Relaxed structures: amorphous SiO2/HfO2 with an oxide layer of 75% Ca and 25% U

Each slab has the added oxide between SiO2 below and HfO2 above. Learned potentials melted, quenched and relaxed it. DFT then relaxed only its middle, for up to 12 steps.

A slab (Ca6Hf24O108Si24U2), relaxed in r2SCAN:
164
Lattice="10.5 0 0 0 10.5 0 0 0 29" pbc="T T F"
O 7.549 8.555 5.167
O 9.002 6.321 5.348
O 10.416 8.448 5.304
O 5.518 10.246 5.511
O 6.22 2.295 5.699
Si 8.935 7.883 5.708
O 3.552 1.296 5.809
O 8.865 1.651 5.892
O 2.268 9.375 5.92
O 0.997 1.225 6.037
O 2.024 6.709 5.961
O 0.493 4.634 6.107
Si 5.123 1.172 6.189
O 8.237 4.099 6.158
Si 1.264 8.144 6.207
Si 6.49 9.203 6.246
Si 2.34 0.419 6.443
Si 7.66 2.62 6.411
Si 9.44 5.14 6.377
Si 1.809 5.321 6.827
Si 10.136 1.412 6.862
O 3.163 4.462 7.129
O 5.609 8.139 7.101
O 8.773 8.165 7.317
O 7.305 10.165 7.294
O 9.89 0.076 7.74
O 5.156 1.197 7.827
O 0.75 8.021 7.757
O 10.246 2.674 7.89
O 9.471 5.821 7.854
O 7.465 2.416 8.015
Si 8.641 9.618 8.019
O 2.434 0.303 8.053
O 1.423 5.681 8.38
O 5.323 3.706 8.527
Si 4.047 4.688 8.521
O 4.529 6.225 8.533
Si 0.167 6.698 8.553
Si 5.025 7.752 8.577
Si 6.013 2.256 8.724
O 3.753 8.69 8.994
Si 2.858 10.016 9.374
Si 10.413 2.433 9.568
O 6.232 7.836 9.617
O 8.695 9.386 9.604
O 0.613 1.02 10.024
O 0.919 3.607 10.002
O 3.339 4.553 9.954
O 10.136 7.163 10.01
O 3.607 0.699 10.196
O 6.139 1.885 10.247
O 1.802 9.402 10.438
O 9.118 2.601 10.543
Si 9.277 8.371 10.733
Si 2.144 4.061 10.904
O 6.345 9.95 10.979
Si 6.394 8.328 11.177
Si 0.708 0.043 11.389
Ca 3.083 7.459 11.514
Si 6.231 0.931 11.569
O 7.958 7.877 11.572
Si 3.335 1.299 11.663
O 2.785 2.818 11.739
O 10.272 9.183 11.716
O 1.71 5.372 11.775
O 5.208 7.713 12.037
Si 9.046 2.148 12.145
O 4.803 1.259 12.338
O 7.479 1.633 12.349
O 2.158 0.379 12.401
O 10.207 1.034 12.355
O 9.121 3.252 13.302
Si 1.505 5.629 13.452
O 6.513 10.096 13.471
O 2.614 6.804 13.62
O 1.757 4.07 13.938
O 0.07 5.994 14.068
Ca 7.048 3.349 14.296
O 4.953 4.362 14.516
Ca 2.619 10.497 14.802
O 4.402 1.496 14.896
Ca 8.774 7.051 14.892
U 3.432 3.324 15.147
O 4.361 9.112 15.06
Ca 10.194 3.864 15.177
Ca 4.343 6.808 15.161
U 6.02 10.327 15.229
O 7.933 5.088 15.505
O 7.271 1.486 15.61
O 1.966 1.974 15.673
O 7.346 8.702 15.665
O 2.854 5.174 15.873
O 3.642 3.198 17.33
O 8.903 3.299 17.259
O 8.82 7.015 17.285
O 6.238 6.821 17.416
O 3.55 7.133 17.436
O 3.404 10.433 17.422
O 6.074 10.376 17.382
O 6.324 3.475 17.471
O 1.065 3.592 17.522
Hf 7.582 5.166 17.494
O 1.048 7.005 17.531
O 0.955 10.374 17.482
O 8.62 10.417 17.532
Hf 7.607 1.736 17.694
Hf 7.569 8.622 17.734
Hf 2.238 1.656 17.823
Hf 2.267 5.332 17.803
Hf 2.302 8.719 17.983
Hf 4.966 3.431 18.983
Hf 10.131 3.457 18.97
O 8.979 5.174 19.031
Hf 4.956 6.918 18.986
Hf 10.103 6.925 18.978
Hf 10.056 10.434 18.99
Hf 4.82 10.465 19.026
O 3.764 5.16 19.109
O 9.001 1.728 19.235
O 9.001 8.639 19.245
O 3.717 1.687 19.276
O 0.994 1.697 19.418
O 6.268 1.651 19.367
O 6.253 5.187 19.442
O 3.729 8.732 19.373
O 6.26 8.673 19.38
O 0.986 5.244 19.478
O 0.999 8.698 19.497
O 5.102 3.445 21.121
O 10.354 3.449 21.111
O 5.103 6.942 21.121
O 10.354 6.941 21.111
O 5.107 10.442 21.119
O 10.357 10.441 21.111
O 2.382 3.437 21.313
O 7.629 3.441 21.316
O 2.382 6.937 21.315
O 7.631 6.94 21.317
O 2.384 10.437 21.31
O 7.632 10.44 21.312
Hf 1.272 1.686 21.595
Hf 6.519 1.689 21.605
Hf 1.268 5.187 21.598
Hf 6.517 5.191 21.606
Hf 1.271 8.686 21.596
Hf 6.52 8.69 21.605
Hf 3.852 3.436 22.705
Hf 9.107 3.44 22.699
Hf 3.854 6.936 22.705
Hf 9.108 6.938 22.7
Hf 3.854 10.436 22.703
Hf 9.108 10.438 22.697
O 2.707 1.685 23.127
O 5.15 1.69 23.076
O 7.962 1.689 23.126
O 10.402 1.692 23.065
O 2.706 5.185 23.128
O 5.147 5.191 23.079
O 7.96 5.19 23.13
O 10.4 5.192 23.072
O 2.707 8.688 23.127
O 5.149 8.689 23.076
O 7.961 8.691 23.127
O 10.402 8.688 23.067

A slab (Ca6Hf24O108Si24U2), relaxed in r2SCAN:
164
Lattice="10.5 0 0 0 10.5 0 0 0 29" pbc="T T F"
O 5.884 4.93 5.347
O 6.747 2.186 5.433
O 7.482 9.965 5.499
O 4.007 6.961 5.631
O 6.456 7.503 5.645
O 4.28 2.982 5.796
O 2.08 8.963 5.839
O 2.395 1.121 5.915
Si 5.82 3.424 6.003
O 1.711 3.65 5.999
O 1.597 6.34 5.968
Si 5.43 6.338 6.074
Si 7.099 0.85 6.299
Si 2.645 7.499 6.321
Si 7.484 8.54 6.311
Si 2.865 2.581 6.436
O 9.919 5.189 6.418
O 8.898 7.745 6.357
Si 1.023 4.974 6.61
Si 1.762 10.338 6.67
O 0.201 0.15 6.999
O 5.765 0.5 7.199
Si 9.241 6.435 7.248
O 8.332 1.097 7.319
O 6.34 3.605 7.543
O 5.428 6.012 7.689
O 7.943 5.783 7.939
O 2.886 7.628 7.925
O 7.07 8.876 7.859
O 3.097 2.569 8.035
Si 9.657 0.679 8.129
O 2.472 10.2 8.113
O 1.308 4.886 8.212
Si 6.574 5.019 8.326
O 10.321 6.966 8.369
Si 6.027 9.979 8.449
Si 3.154 8.936 8.847
O 10.076 2.051 8.924
O 4.735 9.194 8.977
Si 0.527 5.775 9.295
O 9.504 10.074 9.302
Si 3.187 3.082 9.586
O 6.663 0.005 9.828
O 6.412 4.835 9.873
O 10.166 4.57 9.951
O 3.52 4.501 10.129
O 4.367 1.987 10.214
O 1.683 2.652 10.248
Si 0.066 2.977 10.16
O 2.413 8.893 10.286
O 1.38 6.475 10.468
O 7.252 2.417 10.944
Si 9.761 9.978 10.915
Si 1.376 7.943 11.147
O 10.294 8.408 11.181
Si 5.65 2.141 11.265
Ca 2.567 0.687 11.445
Si 6.726 10.075 11.424
O 0.394 0.379 11.536
Si 6.247 4.847 11.46
O 9.765 2.793 11.581
O 8.347 10.094 11.744
O 5.325 6.054 11.945
O 6.15 8.696 11.95
O 5.747 0.742 12.078
Si 8.24 3.1 12.121
O 5.391 3.552 12.076
O 7.754 4.701 12.063
Ca 3.287 4.667 12.418
O 1.922 7.937 12.619
O 2.985 2.482 12.737
Hf 5.802 7.307 13.423
O 3.17 0.05 13.567
O 8.115 2.594 13.619
Ca 9.841 8.145 13.71
Si 3.199 1.667 14.121
O 7.619 7.627 14.228
Ca 10.325 1.839 14.252
Hf 2.464 8.881 14.417
O 0.372 4.29 14.466
O 4.267 7.807 14.515
O 5.821 5.676 14.667
O 0.549 9.777 14.654
O 3.168 5.199 14.803
O 1.041 7.12 14.881
O 4.515 2.014 14.99
O 1.903 1.794 15.065
Ca 6.271 3.446 15.151
U 1.321 5.284 15.727
Si 7.884 7.421 15.836
O 8.614 5.976 16.08
O 8.94 8.598 16.062
Hf 4.543 6.207 16.174
O 9.386 1.068 16.317
O 2.888 9.198 16.296
Hf 10.437 9.842 16.572
O 6.557 7.415 16.798
Ca 3.232 1.425 16.95
O 5.252 4.671 17.119
O 2.499 6.135 17.079
O 2.076 3.537 17.221
O 7.601 3.551 17.359
O 1.365 0.343 17.631
O 6.705 0.538 17.669
O 0.763 8.107 17.654
Hf 8.245 1.724 17.84
O 10.438 4.898 17.869
Hf 8.533 5.281 17.906
O 4.464 7.444 18.17
Hf 2.807 8.681 18.17
O 4.542 2.263 18.584
O 8.591 7.168 18.716
O 3.946 10.165 18.692
O 9.595 9.872 18.78
Hf 6.338 7.585 18.914
Hf 5.514 3.907 19.018
U 1.802 4.365 18.96
O 9.692 2.174 19.079
Hf 5.572 0.634 19.263
O 3.705 4.782 19.301
Hf 10.292 8.073 19.337
Hf 0.537 0.8 19.361
O 6.79 5.631 19.46
O 6.841 2.354 19.742
O 1.821 2.365 19.792
O 1.419 6.141 19.774
O 1.523 9.3 19.82
O 6.663 9.316 19.771
O 0.33 0.64 21.421
O 5.581 0.638 21.423
O 0.326 4.128 21.432
O 5.577 4.127 21.425
O 0.328 7.626 21.421
O 5.579 7.628 21.419
O 2.854 0.63 21.612
O 8.104 0.634 21.62
O 2.851 4.126 21.625
O 8.102 4.131 21.628
O 2.85 7.624 21.61
O 8.102 7.632 21.616
Hf 1.735 2.378 21.911
Hf 6.986 2.381 21.913
Hf 1.734 5.875 21.91
Hf 6.987 5.88 21.908
Hf 1.739 9.378 21.898
Hf 6.989 9.382 21.907
Hf 4.32 0.627 23.003
Hf 9.574 0.631 23.006
Hf 4.322 4.125 23.008
Hf 9.57 4.13 23.015
Hf 4.319 7.625 22.998
Hf 9.57 7.631 23.003
O 0.362 2.377 23.385
O 3.171 2.373 23.437
O 5.61 2.379 23.383
O 8.423 2.38 23.442
O 0.361 5.882 23.382
O 3.172 5.88 23.434
O 5.61 5.879 23.375
O 8.421 5.886 23.436
O 0.362 9.382 23.366
O 3.172 9.375 23.424
O 5.61 9.379 23.37
O 8.423 9.381 23.434

A slab (Ca6Hf24O108Si24U2), relaxed in r2SCAN:
164
Lattice="10.5 0 0 0 10.5 0 0 0 29" pbc="T T F"
O 0.84 8.941 5.197
O 9.098 7.178 5.439
O 5.346 7.885 5.516
O 3.725 9.862 5.46
O 8.989 4.465 5.702
O 6.382 10.398 5.651
O 1.665 0.791 5.764
O 8.192 1.866 5.857
O 2.261 3.598 5.928
O 4.191 5.452 5.893
O 6.791 5.821 5.917
Si 2.143 9.735 5.901
Si 9.937 8.491 5.976
Si 5.168 9.394 6.084
O 8.937 9.77 6.066
Si 8.383 5.905 6.186
Si 5.375 6.476 6.315
Si 7.77 0.373 6.365
Si 1.586 2.216 6.526
Si 9.028 3.075 6.553
O 0.037 2.566 6.732
Si 2.922 4.879 6.72
O 1.899 6.135 6.959
O 2.336 8.826 7.262
O 10.449 7.977 7.431
Si 1.474 7.513 7.739
O 5.347 9.317 7.713
O 8.534 5.994 7.811
O 2.355 1.893 7.913
O 5.153 6.781 7.912
O 7.542 0.557 7.96
O 8.458 3.424 8.052
O 3.437 4.273 8.151
Si 5.214 8.133 8.827
Si 8.52 4.809 8.922
Si 2.932 2.97 8.966
O 4.433 2.306 9.286
O 1.757 7.193 9.306
Si 7.699 0.614 9.589
O 3.824 8.631 9.702
O 7.189 4.579 9.879
O 6.342 8.065 9.913
O 9.718 4.94 9.992
O 9.016 10.267 10.136
O 8.024 2.083 10.165
O 6.136 0.414 10.319
O 2.187 3.165 10.352
Si 2.362 8.268 10.365
Si 4.996 1.633 10.616
O 1.03 9.164 10.671
O 0.812 1.115 10.891
Si 7.298 3.319 10.903
Si 10.397 10.294 11.07
O 3.635 1.137 11.406
Si 2.092 1.963 11.475
O 5.883 2.746 11.474
Si 9.429 5.029 11.6
Ca 5.511 8.849 11.669
O 8.543 6.347 11.919
O 2.956 7.893 11.865
O 8.385 3.775 12.071
O 0.379 4.846 12.253
O 9.901 10.149 12.611
O 1.855 2.449 12.929
O 6.197 5.427 13.155
Si 7.441 6.514 13.161
O 6.849 8.006 13.223
Si 2.449 7.934 13.425
O 2.932 5.006 13.539
Si 1.36 5.221 13.503
O 1.143 6.937 13.505
O 2.243 9.374 14.088
Si 9.441 10.152 14.182
Ca 7.423 3.689 14.433
O 8.369 5.96 14.4
O 3.641 7.42 14.439
O 8.036 0.348 14.626
Ca 2.004 1.185 14.637
Hf 4.691 5.497 14.587
O 9.349 8.619 14.744
O 0.5 4.927 14.844
O 10.42 0.568 15.147
O 5.26 3.633 15.214
Hf 10.056 6.773 15.244
Ca 6.977 8.706 15.52
O 5.962 6.626 15.669
O 1.194 7.565 16.235
Hf 2.897 8.553 16.154
O 2.351 2.736 16.277
O 8.331 2.891 16.368
O 2.564 10.48 16.459
O 3.981 5.379 16.641
Hf 8.97 0.947 16.658
Hf 4.021 3.393 16.885
Ca 0.362 3.952 16.869
O 9.607 6.245 17.053
O 4.567 8.409 17.193
O 7.534 10.21 17.156
Hf 5.397 6.6 17.636
O 10.158 9.803 17.747
O 5.513 2.171 17.756
O 0.16 1.912 17.886
O 7.135 7.958 17.881
O 1.456 5.458 18.006
O 6.878 5.206 18.088
U 1.519 0.221 18.211
Hf 7.261 3.194 18.183
Hf 0.535 7.226 18.278
O 2.102 8.694 18.282
O 8.306 1.57 18.625
O 3.606 3.452 18.966
O 3.346 0.501 19.123
U 7.863 9.286 19.099
O 4.026 6.428 19.159
O 8.879 3.97 19.341
O 9.274 7.436 19.419
Hf 2.554 5.159 19.608
Hf 8.062 5.878 19.631
Hf 4.827 1.829 19.672
Hf 9.884 2.198 19.824
Ca 3.971 8.717 19.767
O 5.997 0.054 19.981
O 0.823 0.458 20.031
O 6.248 3.275 20.042
O 0.94 3.506 20.112
O 1.342 6.855 20.097
O 6.56 7.106 20.097
O 8.915 10.32 20.149
O 2.519 1.816 21.71
O 7.768 1.827 21.702
O 2.521 5.322 21.709
O 7.771 5.313 21.702
O 2.517 8.818 21.71
O 7.765 8.815 21.701
O 5.241 1.82 21.897
O 10.493 1.82 21.896
O 5.244 5.319 21.895
O 10.496 5.321 21.901
O 5.24 8.82 21.897
O 10.491 8.82 21.896
Hf 1.111 0.07 22.192
Hf 6.357 0.07 22.185
Hf 1.113 3.57 22.192
Hf 6.364 3.569 22.187
Hf 1.112 7.071 22.194
Hf 6.36 7.07 22.184
Hf 3.779 1.818 23.292
Hf 9.026 1.819 23.286
Hf 3.781 5.318 23.29
Hf 9.025 5.317 23.288
Hf 3.775 8.818 23.293
Hf 9.024 8.818 23.285
O 2.484 0.068 23.664
O 4.927 0.069 23.717
O 7.734 0.071 23.65
O 10.174 0.069 23.714
O 2.49 3.571 23.662
O 4.931 3.568 23.715
O 7.737 3.571 23.663
O 10.178 3.567 23.716
O 2.487 7.071 23.666
O 4.929 7.068 23.713
O 7.735 7.067 23.654
O 10.176 7.071 23.718

A slab (Ca6Hf24O108Si24U2), relaxed in r2SCAN:
164
Lattice="10.5 0 0 0 10.5 0 0 0 29" pbc="T T F"
O 9.739 0.756 5.066
O 1.187 9.284 5.196
O 9.006 8.667 5.394
O 8.738 3.546 5.493
O 8.251 6.157 5.478
Si 10.173 9.781 5.653
O 3.973 8.956 5.795
O 6.047 0.08 5.911
O 2.245 6.961 5.853
Si 9.345 2.083 5.977
O 5.645 2.652 6.003
O 3.972 4.904 6.002
O 6.487 8.022 6.064
Si 2.411 8.58 6.068
Si 8.047 7.609 6.191
Si 8.325 4.835 6.415
O 3.032 2.526 6.521
Si 5.438 9.182 6.471
O 0.265 2.458 6.643
Si 4.377 3.445 6.635
Si 6.451 1.424 6.715
O 8.058 1.578 6.837
Si 2.793 5.747 6.782
Si 1.647 2.975 7.276
O 1.712 4.614 7.253
O 6.914 4.845 7.262
O 10.213 9.863 7.274
O 9.506 5.06 7.527
O 2.159 9.079 7.604
O 8.411 7.379 7.8
O 3.34 6.514 8.094
O 5.422 9.258 8.114
O 5.941 1.275 8.248
O 4.755 3.789 8.195
O 0.404 7.352 8.197
Si 0.667 8.96 8.217
Si 9.608 6.411 8.426
Si 6.05 4.673 8.643
O 1.731 2.239 8.705
Si 5.268 0.082 9.094
O 3.698 0.52 9.332
O 5.574 6.052 9.328
Si 4.02 6.487 9.557
O 6.933 3.859 9.724
O 0.373 9.351 9.739
Si 2.502 1.48 9.91
O 9.494 6.023 9.967
O 3.992 7.927 10.271
O 6.287 10.472 10.374
O 3.329 5.333 10.516
O 9.001 0.502 10.749
O 1.271 0.918 10.838
O 3.211 2.592 10.852
Si 0.013 10.376 10.934
Si 6.76 3.654 11.326
Si 7.457 0.55 11.381
Si 3.642 4.037 11.427
O 7.252 2.157 11.709
O 5.213 3.845 11.72
Si 3.745 8.633 11.739
Hf 9.474 5.371 11.833
O 3.759 10.187 11.847
O 7.608 4.788 12.095
O 2.27 7.987 12.15
O 10.344 3.805 12.302
O 10.473 9.666 12.384
O 4.902 7.96 12.73
O 7.376 10.251 12.759
O 2.926 4.011 12.885
O 9.576 7.045 12.946
Ca 7.367 8.082 12.905
Ca 3.849 1.417 13.24
Ca 9.555 2.217 13.644
U 0.892 8.084 13.626
O 1.648 6.07 13.949
O 4.387 5.814 14.044
Si 2.936 5.096 14.124
Si 4.782 7.365 14.294
O 1.82 9.817 14.346
O 5.066 2.432 14.837
O 6.276 7.665 14.838
O 4.297 10.368 14.854
O 3.432 7.967 15.002
O 8.122 1.681 15.21
Ca 6.345 0.475 15.387
Si 3.076 9.54 15.382
O 2.85 4.288 15.515
O 0.247 8.029 15.465
O 10.297 3.086 15.594
O 2.381 1.922 16.505
Hf 4.274 2.744 16.531
Hf 1.169 3.935 16.725
O 4.811 6.469 16.846
Hf 9.051 1.943 16.875
O 2.495 9.593 16.898
Ca 7.127 7.114 17.003
O 10.196 0.298 17.076
O 0.421 5.693 17.171
O 5.014 1.052 17.315
Hf 0.632 7.643 17.445
O 5.466 3.99 17.675
O 7.737 0.387 17.773
Hf 1.519 0.693 17.814
O 9.208 7.987 17.878
O 0.415 2.682 18.139
O 2.855 4.026 18.172
O 6.168 8.71 18.229
O 8.275 3.22 18.276
O 2.471 7.039 18.294
U 4.204 5.824 18.491
Hf 5.97 0.264 18.83
Hf 9.201 9.844 18.847
O 0.784 9.293 18.937
O 6.482 6.09 19.052
O 2.576 1.223 19.45
Hf 6.62 3.784 19.408
O 9.668 1.107 19.759
O 6.134 1.951 19.753
Ca 2.896 8.739 19.78
Hf 9.76 3.036 19.904
Hf 2.788 3.086 19.998
O 4.387 7.056 20.105
Hf 6.259 7.934 20.052
O 4.496 4.288 20.27
O 7.839 9.382 20.28
O 4.92 9.654 20.321
O 1.069 3.971 20.43
O 8.237 4.282 20.512
O 2.863 3.068 22.102
O 6.351 3.065 22.105
O 9.839 3.067 22.099
O 2.873 8.319 22.095
O 6.363 8.316 22.1
O 9.854 8.318 22.097
O 2.859 0.347 22.288
O 6.357 0.347 22.297
O 9.854 0.345 22.29
O 2.861 5.594 22.298
O 6.357 5.596 22.303
O 9.856 5.593 22.297
Hf 1.106 4.487 22.582
Hf 4.609 4.481 22.591
Hf 8.103 4.481 22.588
Hf 1.108 9.736 22.575
Hf 4.61 9.732 22.578
Hf 8.105 9.731 22.581
Hf 2.856 1.817 23.683
Hf 6.353 1.818 23.69
Hf 9.851 1.819 23.682
Hf 2.864 7.072 23.682
Hf 6.362 7.072 23.689
Hf 9.86 7.07 23.683
O 1.098 3.117 24.049
O 1.114 8.37 24.046
O 1.104 0.677 24.1
O 4.601 0.672 24.106
O 8.106 0.672 24.108
O 4.603 3.115 24.067
O 8.097 3.115 24.066
O 1.11 5.93 24.106
O 4.609 5.927 24.114
O 8.112 5.925 24.112
O 4.614 8.369 24.058
O 8.11 8.368 24.06

A slab (Ca6Hf24O108Si24U2), relaxed in r2SCAN:
164
Lattice="10.5 0 0 0 10.5 0 0 0 29" pbc="T T F"
O 8.508 2.124 5.309
O 8 7.351 5.319
O 0.157 7.94 5.276
O 2.84 7.321 5.359
O 0.565 1.267 5.463
O 5.884 2.443 5.548
O 5.411 6.386 5.524
O 2.162 9.77 5.473
O 3.276 1.653 5.679
O 7.429 4.682 5.677
O 9.048 9.944 5.674
Si 9.534 1 5.942
Si 1.643 8.293 5.856
Si 9.2 8.319 5.926
Si 7.337 3.072 5.982
Si 6.974 6.236 5.995
Si 1.981 0.748 6.088
Si 3.934 6.487 6.218
O 3.195 5.057 6.443
Si 4.66 1.943 6.498
O 4.979 0.571 7.314
O 9.583 1.3 7.545
O 9.196 7.953 7.528
O 1.437 8.235 7.453
O 7.467 2.858 7.59
O 4.41 3.12 7.587
O 7.012 6.582 7.597
O 1.915 0.639 7.734
Si 3.121 4.091 7.731
O 4.149 7.168 7.66
O 1.792 3.168 7.863
O 7.395 0.229 8.16
Si 8.22 1.629 8.348
Si 5.835 0.018 8.567
Si 8.152 7.243 8.557
Si 1.863 1.843 8.826
O 5.504 9.002 8.918
O 3.239 4.992 9.031
Si 4.552 7.711 9.093
Si 1.636 8.222 9.112
O 8.996 6.035 9.347
O 0.968 6.803 9.449
O 3.168 8.266 9.636
O 3.185 2.031 9.716
O 8.541 2.077 9.828
O 7.743 8.216 9.767
O 5.595 1.035 9.871
O 0.637 1.616 9.872
O 5.09 6.493 10.058
O 5.184 3.746 10.277
Si 4.258 5.096 10.264
O 1.103 9.259 10.272
Si 4.62 2.215 10.431
Si 10.251 6.303 10.371
O 9.233 10.184 10.453
Si 9.721 1.223 10.566
Si 8.635 8.764 11.032
O 0.442 5.059 11.189
O 9.726 7.536 11.348
O 3.276 5.113 11.536
O 2.597 0.278 11.72
Si 1.559 9.502 11.87
O 4.345 2.074 12.039
O 9.49 1.774 12.059
Si 1.782 4.72 12.096
O 1.835 3.052 12.27
O 7.869 9.054 12.389
Si 2.841 1.671 12.537
O 2.148 8.142 12.566
O 0.379 10.076 12.83
Ca 7.319 0.665 12.945
O 1.704 5.615 13.42
U 0.052 1.743 13.885
Si 2.189 7.137 13.931
O 2.33 1.369 14.021
Ca 9.443 8.397 14.078
O 9.688 3.375 14.206
O 8.033 6.13 14.18
O 5.925 1.073 14.438
O 9.034 0.435 14.548
O 3.635 7.082 14.612
Ca 5.61 6.11 14.683
O 1.012 7.623 14.925
O 6.582 4.127 15.234
U 8.402 5.225 15.839
O 0.407 1.786 15.876
Hf 5.911 2.259 15.9
O 10.301 5.509 16.187
O 8.856 7.635 16.188
Ca 2.398 0.561 16.254
O 3.974 2.276 16.383
O 7.898 2.068 16.529
O 0.279 9.619 16.532
Hf 9.331 0.526 16.631
O 6.672 6.434 16.672
Hf 0.328 7.606 16.949
Ca 3.955 7.79 17.611
O 2.763 9.543 17.744
Ca 0.564 3.24 17.798
O 8.449 9.738 17.82
O 5.876 1.311 17.908
O 8.746 4.304 17.861
Hf 7.553 7.856 17.943
O 2.585 4.162 17.99
O 5.865 8.919 17.996
O 5.801 3.789 18.14
O 1.772 6.825 18.126
O 2.055 1.561 18.371
Hf 3.908 2.602 18.4
O 9.563 1.527 18.457
Hf 7.503 2.542 18.534
O 9.567 7.094 18.589
O 4.217 6.36 19.254
Hf 2.402 5.417 19.446
O 7.251 6.435 19.408
Hf 5.739 10.337 19.495
Hf 2.439 10.365 19.489
Hf 5.707 5.162 19.626
Hf 9.099 5.423 19.594
Hf 9.105 10.393 19.678
O 4.125 1.13 19.764
O 0.453 4.516 19.827
O 7.442 1.142 19.937
O 0.498 9.626 19.978
O 3.993 3.94 20.111
O 7.582 3.96 20.107
O 7.547 9.09 20.076
O 4.053 9.166 20.102
O 2.262 5.175 21.723
O 5.76 5.181 21.721
O 9.261 5.175 21.718
O 2.263 10.423 21.722
O 5.761 10.43 21.719
O 9.258 10.426 21.72
O 2.26 2.646 21.915
O 9.261 2.649 21.915
O 5.76 2.653 21.913
O 2.26 7.896 21.916
O 5.76 7.903 21.92
O 9.261 7.898 21.91
Hf 0.512 3.763 22.204
Hf 4.01 3.766 22.204
Hf 7.511 3.767 22.202
Hf 0.511 9.012 22.202
Hf 4.009 9.015 22.206
Hf 7.511 9.017 22.203
Hf 2.26 1.176 23.306
Hf 5.76 1.18 23.303
Hf 9.259 1.177 23.305
Hf 2.26 6.426 23.308
Hf 5.76 6.429 23.308
Hf 9.26 6.428 23.302
O 0.51 2.324 23.734
O 4.01 2.326 23.73
O 7.509 2.327 23.728
O 0.51 5.133 23.676
O 4.011 5.134 23.679
O 7.511 5.135 23.676
O 0.507 7.575 23.731
O 4.008 7.575 23.735
O 7.513 7.577 23.73
O 0.509 10.382 23.673
O 4.011 10.384 23.68
O 7.511 10.385 23.677

A slab (Ca6Hf24O108Si24U2), relaxed in r2SCAN:
164
Lattice="10.5 0 0 0 10.5 0 0 0 29" pbc="T T F"
O 2.934 7.616 5.051
O 2.021 5.082 5.205
O 2.283 10.496 5.42
O 10.009 3.853 5.57
O 4.697 5.555 5.609
Si 3.159 6.142 5.735
O 1.854 2.555 5.825
O 7.084 4.106 5.826
Si 2.674 8.983 5.933
Si 1.091 3.98 6.003
O 6.705 0.15 6.184
Si 2.622 1.268 6.403
O 4.266 1.364 6.391
Si 8.585 3.684 6.417
O 9.384 10.019 6.38
Si 6.032 5.204 6.5
O 4.204 9.258 6.511
Si 5.177 0.056 6.79
O 8.49 2.088 6.76
O 6.965 6.523 6.753
O 1.292 8.655 6.765
Si 8.154 0.487 6.911
O 9.471 7.399 6.983
Si 10.236 8.835 7.176
O 2.877 6.383 7.322
O 1.141 4.42 7.57
O 8.774 4.814 7.597
Si 8.352 6.4 7.615
O 2.164 1.002 7.963
O 5.543 4.683 7.973
Si 2.068 5.465 8.386
O 5.476 10.496 8.353
O 8.065 0.122 8.489
O 10.206 9.215 8.757
O 7.988 6.823 9.121
O 1.215 6.692 9.182
Ca 4.472 6.733 9.209
O 5.382 2.451 9.327
Si 6.148 3.857 9.326
O 3.068 4.843 9.443
Si 2.264 0.429 9.486
O 2.075 9.323 9.62
Si 9.043 9.973 9.591
Si 5.234 0.872 9.682
O 7.71 3.496 9.666
O 5.817 8.172 9.951
O 3.73 0.587 10.133
Si 1.633 7.848 10.328
Si 7.296 7.761 10.302
O 9.636 0.688 10.363
O 1.485 1.501 10.387
O 5.769 4.975 10.471
O 8.28 8.999 10.589
O 3.052 7.301 10.921
O 5.985 0.386 11.019
O 10.03 3.023 11.25
Si 8.42 3.214 11.161
Si 0.154 1.494 11.297
O 0.566 8.234 11.467
O 7.336 6.851 11.645
O 7.832 1.88 11.788
Ca 3.209 4.998 11.805
Si 6.673 5.408 11.827
Ca 4.053 9.304 11.987
O 7.912 4.438 12.073
Si 6.421 1.323 12.313
O 0.385 0.681 12.648
O 5.373 2.477 12.651
O 5.485 5.398 12.899
O 5.27 8.063 13.223
O 2.779 3.409 13.303
Hf 0.363 9.276 13.278
O 6.683 0.306 13.545
O 2.354 8.546 13.599
O 3.721 0.369 13.691
Si 5.039 6.647 13.914
O 3.447 6.208 13.962
O 9.178 9.066 14.125
U 3.961 2.474 14.484
O 7.741 2.421 14.722
Si 2.415 7.278 14.663
Ca 7.048 8.637 14.655
O 0.971 6.699 14.946
Si 6.9 1.108 15.016
O 5.932 6.654 15.203
O 0.899 9.726 15.259
Hf 2.896 10.057 15.339
O 9.498 4.837 15.412
O 5.395 1.437 15.52
O 2.625 1.528 15.638
O 3.161 7.94 15.935
O 7.542 10.481 15.939
Hf 9.105 3.012 16.123
O 4.562 3.847 16.085
Hf 9.534 9.882 16.198
O 9.953 1.262 16.267
Ca 7.48 5.806 16.343
O 2.165 4.441 16.477
Hf 0.522 5.507 16.573
O 8.347 8.032 16.625
O 3.962 9.99 17.074
O 7.676 3.676 17.3
O 10.272 3.729 17.73
U 3.609 4.242 17.922
O 1.834 6.558 17.945
O 2.675 2.406 18.108
O 9.8 6.186 18.091
Hf 3.361 8.008 18.15
O 4.577 6.194 18.249
O 9.755 9.649 18.183
Hf 3.335 0.634 18.634
O 7.373 6.192 18.649
Hf 8.736 7.921 18.617
O 2.029 9.511 18.591
Hf 8.641 4.538 18.838
O 5.03 3.33 19.028
O 5.002 8.621 19.271
Ca 0.745 2.749 19.66
O 2.422 4.558 19.789
Hf 1.032 6.226 19.827
Hf 5.815 6.753 19.872
O 10.396 7.889 19.887
Hf 0.424 9.912 19.993
O 1.957 0.922 20.148
O 7.417 8.502 20.073
O 4.568 0.742 20.174
O 2.841 7.444 20.161
O 9.704 0.965 20.31
O 7.606 3.739 20.333
O 10.074 4.668 20.302
Hf 5.796 3.043 20.948
O 4.968 5.103 21.033
Hf 5.847 9.773 20.995
O 6.753 1.264 21.29
O 7.335 6.242 21.405
O 5.322 7.713 21.67
O 1.794 9.521 21.669
O 1.43 2.877 21.794
O 1.649 6.137 21.808
O 9.805 9.496 21.792
Hf 3.006 0.885 21.93
Hf 8.645 4.565 22.048
O 9.691 6.355 22.046
Hf 8.612 0.742 22.083
O 4.054 2.703 22.083
Hf 2.949 4.498 22.108
Hf 3.237 7.921 22.117
O 9.3 2.661 22.287
O 4.233 9.845 22.355
Hf 8.308 7.864 22.453
O 7.305 9.658 22.451
O 6.736 4.077 22.828
Hf 5.862 5.941 22.907
O 3.867 6.088 23.169
Hf 0.613 9.594 23.381
Hf 0.437 2.709 23.488
Hf 0.551 6.247 23.507
O 1.825 0.926 23.593
O 1.906 7.973 23.747
O 9.821 0.744 23.775
O 1.818 4.352 23.816
O 9.841 4.535 23.828
O 7.138 7.068 23.858
O 9.879 8.005 23.932
